Relaxed structures from a DFT study of these cases:
- an O vacancy near the interface of amorphous SiO2 on amorphous InGaZnO4
- an O vacancy with added H near the interface of amorphous SiO2 on amorphous InGaZnO4

They can include metastable forms and reference structures, such as a clean host or a free molecule. Learned potentials proposed many of the starting structures, and made any amorphous part.

A periodic cell (Ga20HIn20O149Si35Zn20, charge +3), relaxed in r2SCAN:
245
Lattice="11 0 0 0 11 0 0 0 26.3236" pbc="T T T"
Si 9.432 10.018 0.114
O 4.776 10.162 0.173
O 7.737 9.845 0.26
O 6.801 1.771 0.442
Zn 8.949 2.026 0.394
Zn 0.481 5.677 0.537
O 1.597 7.355 0.529
O 9.893 0.458 0.557
O 4.723 3.592 0.637
O 2.141 2.407 0.725
Ga 6.357 0.021 0.761
O 2.122 10.307 0.849
In 5.424 5.675 0.893
O 9.568 5.948 0.905
O 10.137 8.936 1.134
O 6.547 7.432 1.196
In 8.615 7.561 1.596
Zn 2.998 3.761 1.942
Ga 0.971 8.602 1.875
O 9.162 3.143 1.977
In 1.9 0.9 2.19
O 1.089 4.612 2.18
O 6.109 10.658 2.546
Zn 4.624 9.265 2.595
O 4.276 5.306 2.654
Ga 10.748 3.445 2.795
O 2.796 8.346 2.808
Zn 7.896 2.277 3.025
O 0.084 7.357 3.109
O 0.746 10.102 3.186
O 6.071 2.625 3.294
O 3.534 10.823 3.339
O 0.503 1.89 3.409
O 8.223 8.452 3.439
O 3.177 2.448 3.466
O 7.004 5.335 3.616
Ga 5.468 4.303 3.706
Zn 3.679 6.884 3.759
Zn 7.556 10.198 3.836
Zn 0.846 5.744 3.858
O 8.582 0.839 4.126
In 5.086 0.985 4.05
Zn 6.782 7.217 4.117
Ga 2.297 9.7 4.129
O 5.152 8.167 4.316
O 10.348 4.334 4.44
In 10.631 0.392 4.653
In 9.916 7.984 4.691
O 2.444 5.982 4.971
Ga 2.51 2.057 5.147
In 8.377 4.738 5.138
O 1.706 0.404 5.438
O 4.775 4.439 5.407
O 6.423 10.786 5.388
O 8.262 6.813 5.511
O 2.548 8.857 5.687
O 9.984 9.697 5.792
O 4.239 1.698 5.913
O 7.188 3.179 5.878
O 0.142 6.764 6.027
Zn 5.332 9.21 6.123
In 7.92 1.246 6.268
O 10.06 1.626 6.313
Zn 10.828 3.411 6.254
Ga 3.225 4.854 6.342
O 1.856 3.413 6.35
Ga 1.925 7.295 6.407
Ga 5.436 3.13 6.598
O 9.423 4.592 7.105
Ga 7.692 7.002 7.264
In 2.035 10.271 7.272
O 6.271 8.094 7.426
O 3.193 6.331 7.458
O 6.101 1.555 7.623
Ga 10.396 6.13 7.622
Zn 10.372 9.07 7.622
O 4.197 10.002 7.603
O 6.84 5.405 7.748
Ga 4.432 0.806 7.812
O 4.058 3.73 7.828
O 1.324 8.291 7.978
O 9.262 7.535 8.098
O 2.651 1.126 8.204
Zn 10.289 1.328 8.357
O 8.433 2.077 8.399
Ga 2.244 2.903 8.381
O 0.234 10.631 8.367
Ga 7.953 4.022 8.476
Zn 5.314 6.699 8.5
O 0.41 2.893 8.823
O 0.646 5.543 8.789
H 6.891 9.02 8.785
Ga 6.757 1.492 9.445
In 2.194 6.883 9.428
O 4.126 7.763 9.646
O 6.872 9.635 9.555
O 6.567 3.377 9.731
O 4.921 0.768 9.781
Zn 4.746 4.057 9.801
O 8.95 4.944 9.801
Ga 10.698 4.226 9.937
In 4.711 9.671 9.977
O 2.99 3.081 10.14
Zn 0.856 9.797 10.161
O 6.271 6.418 10.415
O 3.566 5.535 10.559
O 2.728 10.213 10.848
O 10.258 10.701 10.767
O 7.65 0.897 10.937
In 3.061 1.23 11.033
O 1.25 8.051 10.963
In 8.38 9.844 11.022
Ga 7.93 5.993 11.075
O 9.814 2.836 11.351
O 0.525 5.046 11.392
Ga 4.748 6.805 11.394
Zn 2.36 4.324 11.527
O 8.941 7.465 11.576
In 7.726 2.837 11.806
Ga 10.555 1.172 11.874
O 1.253 1.835 12.019
O 4.763 8.66 12.054
O 5.663 2.655 12.262
In 0.083 7.029 12.329
O 7.563 4.818 12.469
Zn 10.614 4.046 12.795
In 2.687 9.058 12.828
O 7.57 9.625 12.892
O 3.579 1.25 13.068
O 4.538 5.871 13.092
O 2.164 6.997 13.348
O 9.866 0.231 13.356
Si 5.097 1.698 13.49
O 2.423 4.301 13.458
Zn 8.474 7.982 13.54
O 5.902 0.287 13.647
O 10.356 8.572 13.598
Ga 5.742 9.343 13.58
O 10.155 5.714 13.686
O 1.314 10.336 13.699
Zn 7.862 0.366 13.843
In 5.971 4.389 13.883
Si 3.081 5.751 13.91
O 8.196 2.289 13.967
In 1.908 2.18 14.059
Si 10.78 10.056 14.093
O 10.82 2.784 14.183
O 6.609 7.846 14.358
O 4.05 9.314 14.532
O 5.105 2.708 14.722
Si 9.41 2.702 15.006
Si 9.718 5.636 15.254
O 9.052 4.191 15.539
O 6.368 5.425 15.535
O 3.394 5.746 15.487
O 8.623 6.835 15.467
Si 6.96 6.88 15.637
O 10.324 10.182 15.647
O 2.099 2.196 16.02
Si 4.002 9.795 16.114
O 9.621 1.675 16.222
O 0.024 5.821 16.156
O 5.367 10.638 16.282
O 7.861 10.84 16.435
O 2.706 10.676 16.458
Si 9.461 0.117 16.645
Si 3.573 5.176 17.014
O 6.543 7.58 17.015
O 4.421 3.823 17.053
O 4.098 8.566 17.14
Si 2.449 1.137 17.163
Si 6.488 0.239 17.262
O 6.298 1.84 17.376
O 2.074 4.959 17.603
Si 0.577 5.565 17.651
Si 4.972 2.609 17.944
Si 5.169 7.604 17.887
O 3.779 1.513 18.024
O 4.406 6.194 17.96
O 1.232 1.046 18.212
O 9.908 10.834 18.154
O 0.619 7.023 18.345
O 10.56 4.59 18.456
O 6.451 10.587 18.745
Si 10.895 0.772 19.049
O 10.02 2.113 19.299
O 5.683 8.135 19.333
O 5.401 3.162 19.411
Si 10.324 3.628 19.736
O 2.647 8.127 19.682
Si 1.2 7.399 19.79
Si 5.865 9.647 19.925
O 0.282 0.061 20.434
O 3.148 4.016 20.412
O 4.36 10.024 20.41
O 0.194 8.418 20.536
O 0.666 3.541 20.618
Si 4.73 3.894 20.667
O 9.119 4.196 20.694
O 1.388 6.051 20.658
O 5.256 5.418 20.88
Si 3.354 8.875 20.941
Si 1.799 4.558 21.085
O 6.758 9.734 21.269
Si 0.62 9.771 21.329
O 4.08 7.717 21.844
O 2.183 9.639 21.755
O 4.999 3.057 22.03
Si 5.015 6.426 22.116
Si 8.853 3.961 22.267
O 7.577 3.022 22.537
O 6.489 6.937 22.52
O 1.954 4.573 22.695
O 10.804 9.881 22.699
O 6.072 0.82 22.796
Si 6.74 10.349 22.784
O 10.224 3.403 22.924
O 8.921 8.019 22.893
Si 6.136 2.41 22.966
O 8.571 5.373 23.12
O 8.305 10.581 23.176
Si 7.881 6.864 23.281
O 4.378 5.537 23.355
Si 9.448 9.477 23.412
Si 2.943 4.967 23.889
O 6.035 9.408 23.885
O 5.823 2.774 24.532
Si 10.64 3.335 24.485
O 2.332 6.243 24.711
O 0.796 2.236 24.759
O 3.018 3.62 24.828
O 7.614 6.905 24.905
O 9.781 9.421 24.99
O 2.875 8.984 25.105
O 3.05 0.82 25.187
O 9.167 3.041 25.171
O 10.953 4.79 25.167
Si 2.285 2.274 25.42
In 8.745 5.13 25.54
In 6.125 8.361 25.596
Si 2.766 7.453 25.687
Si 3.183 10.364 25.932
Si 6.007 3.086 26.096
O 4.325 7.134 26.14
O 6.928 4.439 26.312

A periodic cell (Ga20HIn20O149Si35Zn20, charge +3), relaxed in r2SCAN:
245
Lattice="11 0 0 0 11 0 0 0 26.3236" pbc="T T T"
Si 9.433 10.037 0.132
O 4.782 10.161 0.193
O 7.738 9.85 0.28
O 6.792 1.77 0.429
Zn 8.927 2.049 0.436
Zn 0.493 5.675 0.526
O 1.608 7.354 0.549
O 9.878 0.479 0.583
O 4.718 3.612 0.625
O 2.153 2.393 0.723
Ga 6.359 0.027 0.79
In 5.448 5.676 0.924
O 9.582 5.951 0.9
O 2.131 10.299 0.866
O 10.145 8.949 1.144
O 6.559 7.44 1.209
In 8.627 7.566 1.587
Zn 3.023 3.75 1.933
Ga 0.981 8.597 1.894
O 9.148 3.155 2.034
In 1.925 0.897 2.205
O 1.108 4.598 2.156
Zn 4.624 9.271 2.61
O 6.113 10.654 2.574
O 4.293 5.29 2.679
Ga 10.781 3.418 2.776
O 2.809 8.335 2.838
Zn 7.881 2.259 3.075
O 0.093 7.337 3.114
O 6.029 2.594 3.203
O 0.757 10.069 3.213
O 0.483 1.845 3.389
O 8.23 8.426 3.449
O 3.541 10.826 3.363
O 3.137 2.459 3.476
O 7.027 5.314 3.548
Ga 5.499 4.267 3.71
Zn 0.897 5.732 3.829
Zn 3.708 6.872 3.771
Zn 7.553 10.167 3.855
O 8.587 0.799 4.127
In 5.098 0.994 4.1
Zn 6.783 7.178 4.081
Ga 2.312 9.696 4.159
O 5.177 8.16 4.32
O 10.448 4.319 4.433
In 10.626 0.359 4.657
In 9.915 7.959 4.694
In 8.474 4.71 5.019
O 2.466 5.968 4.995
Ga 2.514 2.023 5.164
O 4.849 4.482 5.427
O 6.447 10.77 5.435
O 1.676 0.377 5.459
O 8.254 6.742 5.494
O 7.274 3.144 5.647
O 2.616 8.853 5.719
O 9.963 9.666 5.801
O 4.192 1.643 5.89
O 0.151 6.768 6.033
Zn 5.339 9.198 6.122
In 7.923 1.247 6.254
O 10.069 1.605 6.323
Zn 10.859 3.38 6.253
Ga 3.262 4.821 6.343
O 1.883 3.404 6.386
Ga 1.939 7.29 6.405
Ga 5.768 3.552 6.782
O 9.461 4.553 7.092
Ga 7.621 6.827 7.231
In 2.081 10.28 7.298
O 6.199 7.915 7.365
O 3.222 6.331 7.469
O 6.133 1.77 7.59
O 6.828 5.086 7.599
Ga 10.386 6.109 7.606
Zn 10.365 9.024 7.612
O 4.274 10.083 7.605
Ga 4.466 0.943 7.671
O 4.118 3.787 7.841
O 1.323 8.279 7.965
O 9.181 7.465 8.054
O 2.682 1.15 8.225
Zn 10.33 1.306 8.366
O 8.469 2.051 8.422
Ga 2.26 2.924 8.39
Zn 5.015 6.808 8.397
O 0.249 10.598 8.357
Ga 8.081 3.948 8.522
O 0.647 5.549 8.781
O 0.425 2.89 8.862
H 6.963 8.928 8.871
Ga 6.747 1.536 9.453
In 2.119 6.92 9.471
O 6.891 9.621 9.553
O 4.954 0.836 9.729
O 4.027 7.869 9.678
O 6.628 3.41 9.789
Zn 4.791 4.127 9.811
O 8.973 5 9.785
In 4.714 9.759 9.914
Ga 10.721 4.247 9.957
O 3.022 3.139 10.137
Zn 0.85 9.87 10.172
O 6.217 6.413 10.304
O 3.548 5.601 10.539
O 10.248 10.796 10.737
O 2.731 10.273 10.839
O 7.634 0.931 10.951
In 3.076 1.286 11.012
Ga 7.882 6.04 11.032
O 1.202 8.122 10.974
In 8.382 9.906 11.041
O 9.809 2.904 11.357
O 0.538 5.105 11.395
Ga 4.739 6.874 11.354
Zn 2.377 4.369 11.524
O 8.897 7.504 11.56
In 7.714 2.884 11.815
Ga 10.558 1.24 11.874
O 1.259 1.901 12.007
O 4.779 8.715 12.036
O 5.649 2.698 12.265
In 0.065 7.079 12.342
O 7.524 4.883 12.442
Zn 10.632 4.101 12.805
In 2.696 9.115 12.81
O 7.57 9.673 12.908
O 3.572 1.279 13.057
O 4.526 5.928 13.064
O 9.86 0.279 13.338
O 2.155 7.053 13.339
Si 5.083 1.738 13.491
O 2.419 4.354 13.452
Zn 8.449 8.008 13.53
O 10.326 8.622 13.585
Ga 5.739 9.386 13.573
O 5.895 0.334 13.656
O 10.142 5.76 13.69
O 1.302 10.373 13.678
Zn 7.854 0.413 13.854
In 5.939 4.439 13.866
Si 3.076 5.808 13.898
O 8.191 2.336 13.965
In 1.914 2.226 14.052
Si 10.768 10.102 14.079
O 10.817 2.823 14.178
O 6.592 7.875 14.346
O 4.046 9.355 14.523
O 5.074 2.757 14.715
Si 9.406 2.745 15.005
Si 9.705 5.68 15.259
O 9.049 4.231 15.54
O 6.363 5.456 15.524
O 3.399 5.792 15.474
O 8.609 6.877 15.467
Si 6.944 6.915 15.629
O 10.317 10.228 15.633
O 2.084 2.236 16.015
Si 3.995 9.833 16.108
O 9.614 1.715 16.218
O 0.01 5.866 16.163
O 5.364 10.666 16.285
O 2.702 10.72 16.442
O 7.857 10.877 16.438
Si 9.458 0.156 16.642
O 4.418 3.862 17.045
Si 3.568 5.214 17.002
O 6.524 7.618 17.004
O 4.079 8.603 17.134
Si 2.442 1.177 17.155
Si 6.482 0.272 17.266
O 6.292 1.874 17.369
O 2.068 4.99 17.583
Si 0.572 5.595 17.653
Si 4.967 2.647 17.936
Si 5.153 7.643 17.881
O 3.773 1.552 18.013
O 4.394 6.231 17.954
O 9.911 10.865 18.147
O 1.231 1.077 18.21
O 0.619 7.05 18.353
O 10.563 4.614 18.46
O 6.442 10.626 18.752
Si 10.897 0.798 19.05
O 10.021 2.137 19.303
O 5.674 8.171 19.325
O 5.398 3.197 19.402
Si 10.326 3.652 19.742
O 2.647 8.146 19.695
Si 1.199 7.421 19.8
Si 5.859 9.677 19.93
O 0.286 0.08 20.431
O 3.148 4.045 20.413
O 4.354 10.049 20.421
O 0.191 8.44 20.544
O 0.668 3.561 20.623
Si 4.729 3.92 20.666
O 9.124 4.218 20.703
O 1.382 6.072 20.667
O 5.258 5.443 20.885
Si 3.353 8.896 20.954
Si 1.799 4.58 21.093
Si 0.617 9.793 21.336
O 6.751 9.751 21.274
O 2.179 9.658 21.766
O 4.085 7.738 21.854
O 5 3.071 22.022
Si 5.016 6.444 22.128
Si 8.854 3.973 22.274
O 7.574 3.038 22.535
O 6.492 6.949 22.535
O 1.953 4.591 22.702
O 10.797 9.908 22.703
O 6.066 0.835 22.799
Si 6.735 10.363 22.793
O 10.216 3.398 22.934
O 8.924 8.036 22.911
Si 6.133 2.425 22.964
O 8.575 5.385 23.131
O 8.299 10.597 23.182
Si 7.885 6.878 23.296
O 4.376 5.548 23.359
Si 9.445 9.498 23.424
Si 2.947 4.964 23.899
O 6.035 9.42 23.896
O 5.819 2.796 24.527
Si 10.639 3.325 24.495
O 2.342 6.229 24.744
O 0.796 2.226 24.762
O 3.02 3.603 24.817
O 7.619 6.915 24.919
O 9.783 9.453 25.002
O 2.886 8.974 25.121
O 3.052 0.805 25.188
O 9.172 3.036 25.194
O 10.958 4.784 25.164
Si 2.287 2.261 25.419
In 8.75 5.13 25.541
In 6.127 8.371 25.611
Si 2.78 7.446 25.71
Si 3.189 10.357 25.946
Si 6.005 3.094 26.094
O 4.338 7.131 26.163
O 6.938 4.437 26.321

A periodic cell (Ga20HIn20O149Si35Zn20, net moment 1 μB), relaxed in r2SCAN:
245
Lattice="11 0 0 0 11 0 0 0 26.3236" pbc="T T T"
Si 9.321 10.06 0.117
O 4.751 10.287 0.072
O 7.628 9.959 0.176
O 9.781 0.529 0.449
O 6.734 1.877 0.399
O 1.54 7.462 0.51
Zn 8.856 2.128 0.573
O 4.645 3.719 0.569
Zn 0.446 5.763 0.589
Ga 6.287 0.144 0.74
O 2.15 2.493 0.729
O 2.1 10.42 0.823
In 5.391 5.785 0.923
O 9.541 6.011 0.986
O 6.606 7.478 1.159
O 9.99 9.016 1.195
In 8.6 7.545 1.891
Ga 0.915 8.687 1.906
Zn 3.005 3.857 1.973
O 9.069 3.218 2.149
In 1.909 0.986 2.208
O 1.071 4.704 2.189
O 6.079 10.771 2.509
O 4.296 5.379 2.677
Zn 4.654 9.34 2.692
O 2.735 8.425 2.819
Ga 10.709 3.568 2.856
O 10.98 7.438 3.083
O 6.013 2.816 3.162
O 0.738 10.194 3.177
O 0.454 1.971 3.347
O 3.537 10.902 3.335
Zn 7.869 2.438 3.397
O 3.145 2.51 3.446
Zn 3.689 6.967 3.742
O 8.143 8.505 3.683
Ga 5.557 4.485 3.777
O 7.016 5.611 3.888
Zn 0.82 5.866 3.886
Zn 7.44 10.268 3.863
In 5.055 1.181 4.024
Ga 2.285 9.795 4.136
O 8.57 0.823 4.225
O 5.146 8.212 4.288
O 10.391 4.476 4.502
In 10.649 0.55 4.68
In 9.952 8.14 4.763
O 2.43 6.117 4.944
Zn 6.837 7.364 4.882
Ga 2.552 2.182 5.171
In 8.419 4.882 5.312
O 6.237 10.89 5.323
O 1.74 0.529 5.42
O 4.771 4.559 5.446
O 7.267 3.135 5.599
O 2.668 8.991 5.71
O 10.339 9.823 5.828
O 4.254 1.848 5.921
O 8.613 6.885 5.865
Zn 5.072 9.303 5.988
O 0.187 6.991 6.088
In 7.924 1.241 6.34
O 10.087 1.798 6.335
O 1.868 3.528 6.295
Zn 10.87 3.59 6.331
Ga 3.173 4.949 6.304
Ga 1.921 7.464 6.441
Ga 5.659 3.509 6.74
O 6.275 7.95 6.958
H 8.018 10.354 7.241
O 9.425 4.68 7.271
In 2.09 10.485 7.266
O 3.028 6.378 7.45
Ga 9.966 6.523 7.449
O 6.157 1.8 7.639
O 4.279 10.148 7.589
Ga 4.517 0.98 7.675
O 6.587 4.897 7.69
Zn 10.534 9.37 7.709
Ga 7.6 8.87 7.839
O 4.009 3.878 7.891
O 1.474 8.591 8.082
O 2.764 1.259 8.244
O 9.228 8.076 8.273
Zn 10.373 1.576 8.351
Zn 5.694 6.628 8.372
O 8.48 2.12 8.468
Ga 2.378 3.031 8.45
O 0.36 10.936 8.477
Ga 7.976 3.986 8.586
O 0.34 6.117 8.739
O 0.536 3.203 8.765
In 2.256 6.977 9.376
Ga 6.793 1.483 9.485
O 4.342 7.673 9.474
O 6.923 9.278 9.515
O 5.028 0.731 9.734
Ga 10.772 4.648 9.668
Zn 4.837 4.135 9.801
In 4.795 9.631 9.776
O 6.631 3.319 9.937
O 8.934 4.902 9.911
Zn 0.973 9.771 10.105
O 3.128 3.073 10.243
O 6.291 6.184 10.405
O 3.484 5.594 10.562
O 2.856 10.157 10.774
O 7.674 0.737 10.929
In 8.386 9.665 10.94
O 10.314 10.417 10.87
In 3.162 1.172 10.994
O 1.38 8.042 11.059
Ga 7.931 5.88 11.189
O 0.538 5.015 11.319
Ga 4.77 6.766 11.305
O 9.776 2.593 11.429
Zn 2.37 4.31 11.524
O 8.963 7.344 11.639
In 7.746 2.723 11.838
Ga 10.573 0.975 11.852
O 1.282 1.65 11.978
O 4.783 8.545 12.025
In 0.134 6.951 12.33
O 5.709 2.546 12.362
Zn 10.594 3.893 12.634
O 7.592 4.711 12.581
In 2.707 8.967 12.741
O 7.58 9.5 12.845
O 3.607 1.14 13.076
O 4.559 5.766 13.071
O 9.921 0.109 13.418
O 2.181 6.91 13.385
O 2.445 4.213 13.458
Ga 5.762 9.23 13.533
Si 5.111 1.572 13.55
O 10.229 5.553 13.647
Zn 8.505 7.904 13.55
O 5.934 0.168 13.668
Zn 7.907 0.256 13.699
O 10.394 8.436 13.671
O 1.363 10.197 13.75
In 5.942 4.266 13.894
Si 3.109 5.666 13.894
In 1.908 2.077 14
O 8.214 2.151 14.012
Si 10.827 9.927 14.137
O 10.857 2.725 14.153
O 6.631 7.771 14.392
O 4.081 9.24 14.509
O 5.095 2.574 14.792
Si 9.462 2.586 14.982
Si 9.756 5.497 15.193
O 8.647 6.689 15.415
O 9.09 4.068 15.541
O 6.357 5.324 15.545
O 3.419 5.678 15.483
Si 6.992 6.761 15.625
O 10.36 10.054 15.7
O 2.099 2.066 15.981
O 0.036 5.73 16.134
Si 4.048 9.721 16.078
O 9.709 1.576 16.216
O 5.38 10.611 16.279
O 2.738 10.559 16.485
O 7.893 10.781 16.485
Si 9.497 0.032 16.653
Si 3.588 5.142 17.011
O 6.634 7.446 17.041
Si 2.468 1.039 17.137
O 4.396 3.768 17.066
O 4.196 8.488 17.099
Si 6.507 0.205 17.251
O 6.315 1.807 17.388
O 2.088 4.968 17.623
Si 0.576 5.536 17.633
Si 4.968 2.552 17.933
Si 5.243 7.532 17.875
O 3.792 1.441 18.003
O 4.444 6.139 17.967
O 1.271 0.958 18.221
O 9.932 10.777 18.178
O 0.566 7.018 18.293
O 10.585 4.565 18.479
O 6.446 10.562 18.738
Si 10.922 0.727 19.048
O 10.068 2.084 19.281
O 5.719 8.101 19.324
O 5.368 3.11 19.409
O 2.601 8.124 19.619
Si 1.155 7.397 19.735
Si 10.339 3.595 19.751
Si 5.86 9.622 19.909
O 3.126 4.017 20.413
O 4.338 9.982 20.358
O 0.277 0.048 20.462
O 0.162 8.411 20.509
O 1.347 6.041 20.582
O 0.659 3.526 20.668
Si 4.707 3.861 20.66
O 9.115 4.135 20.691
O 5.261 5.374 20.867
Si 3.328 8.84 20.887
Si 1.783 4.578 21.084
Si 0.602 9.742 21.34
O 6.734 9.769 21.253
O 2.172 9.595 21.728
O 4.048 7.669 21.765
O 4.96 3.015 22.015
Si 5.013 6.41 22.084
Si 8.824 3.965 22.275
O 6.481 6.959 22.435
O 7.539 3.029 22.52
O 1.935 4.69 22.681
O 10.812 9.837 22.723
Si 6.741 10.358 22.784
O 6.067 0.828 22.851
O 8.901 8.034 22.856
Si 6.106 2.426 22.985
O 10.163 3.414 22.99
O 8.54 5.401 23.037
O 8.317 10.595 23.129
Si 7.854 6.878 23.239
O 4.376 5.558 23.337
Si 9.43 9.47 23.427
O 6.059 9.365 23.838
Si 2.922 5.048 23.894
O 5.777 2.871 24.511
Si 10.573 3.418 24.564
O 2.346 6.341 24.702
O 0.743 2.332 24.808
O 2.968 3.69 24.795
O 7.576 6.92 24.846
O 9.709 9.404 25.009
O 2.994 0.909 25.134
O 2.826 9.076 25.082
O 10.906 4.905 25.169
O 9.133 3.141 25.302
Si 2.247 2.357 25.434
In 8.704 5.242 25.627
In 6.164 8.447 25.638
Si 2.74 7.558 25.7
Si 3.15 10.462 25.907
Si 5.95 3.192 26.087
O 4.293 7.255 26.17
O 6.874 4.535 26.309

A periodic cell (Ga20HIn20O149Si35Zn20, charge +1), relaxed in r2SCAN:
245
Lattice="11 0 0 0 11 0 0 0 26.3236" pbc="T T T"
O 6.856 4.511 0.001
Si 9.301 10.056 0.135
O 4.702 10.243 0.103
O 7.605 9.915 0.184
O 6.691 1.847 0.393
O 9.723 0.521 0.529
O 1.518 7.429 0.511
Zn 8.799 2.128 0.632
O 4.622 3.706 0.568
Zn 0.404 5.753 0.594
Ga 6.26 0.111 0.725
O 2.153 2.463 0.731
O 2.034 10.367 0.828
In 5.357 5.757 0.898
O 9.49 5.995 0.994
O 6.533 7.474 1.17
O 9.972 8.992 1.201
In 8.528 7.551 1.833
Ga 0.912 8.677 1.881
Zn 2.992 3.826 1.969
In 1.898 0.965 2.193
O 9.006 3.182 2.236
O 1.046 4.673 2.18
O 6.059 10.736 2.494
O 4.294 5.351 2.675
Zn 4.652 9.308 2.674
O 2.751 8.401 2.802
Ga 10.671 3.562 2.856
O 0.039 7.396 3.067
O 6.008 2.779 3.17
O 0.702 10.141 3.228
O 0.439 1.959 3.293
O 3.505 10.888 3.295
Zn 7.855 2.376 3.534
O 3.124 2.494 3.457
Zn 3.7 6.942 3.739
O 8.15 8.465 3.671
Ga 5.55 4.45 3.766
O 7.005 5.566 3.936
Zn 0.859 5.813 3.874
Zn 7.394 10.215 3.852
In 5.023 1.157 4.008
Ga 2.293 9.758 4.112
O 8.576 0.715 4.257
O 5.149 8.175 4.279
O 10.4 4.454 4.516
In 10.652 0.588 4.641
In 9.953 8.034 4.696
O 2.449 6.087 4.949
Zn 6.834 7.329 4.931
Ga 2.549 2.157 5.187
In 8.409 4.805 5.338
O 6.161 10.841 5.274
O 1.705 0.508 5.416
O 4.784 4.501 5.444
O 7.322 3.011 5.605
O 2.664 8.98 5.699
O 8.638 6.818 5.824
O 4.237 1.796 5.918
O 10.249 9.78 5.86
Zn 5.059 9.281 5.992
O 0.19 7.032 6.081
H 9.355 10.009 6.216
O 10.113 1.757 6.34
O 1.877 3.514 6.294
Ga 3.203 4.918 6.322
In 7.897 1.041 6.448
Zn 10.879 3.556 6.361
Ga 1.938 7.436 6.428
Ga 5.707 3.488 6.737
O 6.348 8.018 6.94
O 9.449 4.663 7.27
In 2.106 10.479 7.266
Ga 9.934 6.523 7.417
O 3.011 6.349 7.454
O 6.646 4.894 7.639
O 4.269 10.151 7.597
Ga 4.508 0.986 7.686
O 6.143 1.81 7.656
Ga 7.647 9.193 7.686
O 4.02 3.857 7.881
Zn 10.634 9.216 8.031
O 1.523 8.572 8.061
O 2.752 1.258 8.24
O 9.165 8.087 8.203
Zn 10.37 1.545 8.357
Zn 5.875 6.748 8.4
O 8.491 2.123 8.509
Ga 2.377 3.026 8.451
O 0.386 10.905 8.477
Ga 7.993 3.978 8.591
O 0.534 3.212 8.749
O 0.325 6.156 8.722
In 2.282 6.99 9.375
O 6.949 9.404 9.427
Ga 6.792 1.5 9.509
O 4.367 7.7 9.464
Ga 10.783 4.674 9.649
O 5.021 0.755 9.747
Zn 4.831 4.149 9.776
In 4.818 9.653 9.782
O 6.623 3.349 9.927
O 8.946 4.922 9.897
O 3.123 3.091 10.234
Zn 1.021 9.866 10.241
O 6.337 6.255 10.37
O 3.518 5.606 10.544
O 2.888 10.192 10.813
O 10.303 10.482 10.847
In 8.374 9.705 10.912
O 7.668 0.777 10.965
In 3.202 1.21 11.032
O 1.398 8.069 11.043
Ga 7.962 5.916 11.173
O 0.557 5.047 11.296
Ga 4.796 6.788 11.288
O 9.784 2.641 11.423
Zn 2.386 4.337 11.517
O 8.991 7.379 11.615
In 7.75 2.768 11.844
Ga 10.569 1.028 11.868
O 1.295 1.664 11.975
O 4.805 8.564 12.019
In 0.152 6.979 12.323
O 5.705 2.573 12.357
Zn 10.611 3.933 12.63
O 7.586 4.758 12.56
In 2.741 8.98 12.776
O 7.588 9.519 12.816
O 3.618 1.172 13.104
O 4.573 5.791 13.053
O 9.928 0.129 13.408
O 2.457 4.236 13.444
O 2.197 6.931 13.372
Zn 8.52 7.932 13.538
Ga 5.781 9.255 13.536
Si 5.131 1.601 13.562
O 10.241 5.585 13.638
O 5.946 0.19 13.661
Zn 7.916 0.28 13.671
O 10.406 8.461 13.655
O 1.369 10.216 13.732
In 5.955 4.299 13.902
Si 3.126 5.686 13.886
In 1.911 2.104 14.01
O 8.222 2.177 13.99
O 10.86 2.743 14.135
Si 10.835 9.949 14.131
O 6.654 7.803 14.385
O 4.096 9.258 14.511
O 5.136 2.602 14.802
Si 9.465 2.608 14.971
Si 9.765 5.522 15.189
O 8.662 6.718 15.409
O 9.092 4.093 15.518
O 6.369 5.361 15.543
O 3.435 5.689 15.472
Si 7.007 6.797 15.627
O 10.363 10.075 15.688
O 2.104 2.096 15.986
O 0.043 5.738 16.132
Si 4.053 9.745 16.085
O 9.707 1.593 16.199
O 5.387 10.632 16.276
O 2.741 10.588 16.473
O 7.896 10.794 16.489
Si 9.499 0.05 16.647
Si 3.596 5.155 17.006
O 6.636 7.484 17.036
Si 2.471 1.063 17.14
O 4.407 3.783 17.061
O 4.193 8.511 17.104
Si 6.512 0.218 17.259
O 6.323 1.819 17.395
O 2.095 4.982 17.613
Si 0.579 5.542 17.635
Si 4.975 2.568 17.934
Si 5.244 7.552 17.873
O 3.797 1.459 18.002
O 4.452 6.156 17.955
O 1.271 0.985 18.22
O 9.942 10.791 18.168
O 0.567 7.021 18.299
O 10.589 4.569 18.481
O 6.437 10.57 18.744
Si 10.923 0.742 19.047
O 10.056 2.092 19.283
O 5.716 8.108 19.328
O 5.372 3.128 19.41
O 2.597 8.119 19.637
Si 1.147 7.399 19.744
Si 10.332 3.601 19.753
Si 5.851 9.629 19.915
O 3.119 4.031 20.394
O 4.33 9.983 20.371
O 0.281 0.056 20.457
O 0.153 8.416 20.513
O 1.327 6.041 20.595
O 0.651 3.519 20.672
Si 4.697 3.872 20.656
O 9.117 4.148 20.707
O 5.251 5.383 20.88
Si 3.319 8.843 20.902
Si 1.774 4.575 21.076
Si 0.592 9.749 21.338
O 6.725 9.768 21.263
O 2.159 9.597 21.741
O 4.038 7.675 21.789
O 4.936 3.022 22.013
Si 4.999 6.412 22.099
Si 8.812 3.965 22.285
O 7.517 3.041 22.521
O 6.468 6.958 22.464
O 1.932 4.663 22.676
O 10.788 9.852 22.716
O 6.048 0.833 22.847
Si 6.718 10.361 22.789
O 8.893 8.034 22.897
Si 6.084 2.43 22.975
O 10.134 3.394 23.019
O 8.53 5.396 23.075
O 8.289 10.593 23.159
Si 7.842 6.877 23.261
O 4.364 5.553 23.354
Si 9.419 9.484 23.44
O 6.015 9.382 23.848
Si 2.912 5.015 23.89
O 5.756 2.871 24.507
Si 10.544 3.385 24.59
O 2.312 6.292 24.711
O 0.717 2.302 24.833
O 2.954 3.651 24.788
O 7.552 6.916 24.872
O 9.723 9.442 25.022
O 2.789 9.038 25.083
O 2.958 0.865 25.152
O 10.873 4.876 25.194
O 9.111 3.108 25.344
Si 2.229 2.326 25.432
In 8.68 5.216 25.613
In 6.117 8.426 25.619
Si 2.708 7.517 25.69
Si 3.105 10.417 25.915
Si 5.926 3.171 26.082
O 4.265 7.223 26.156
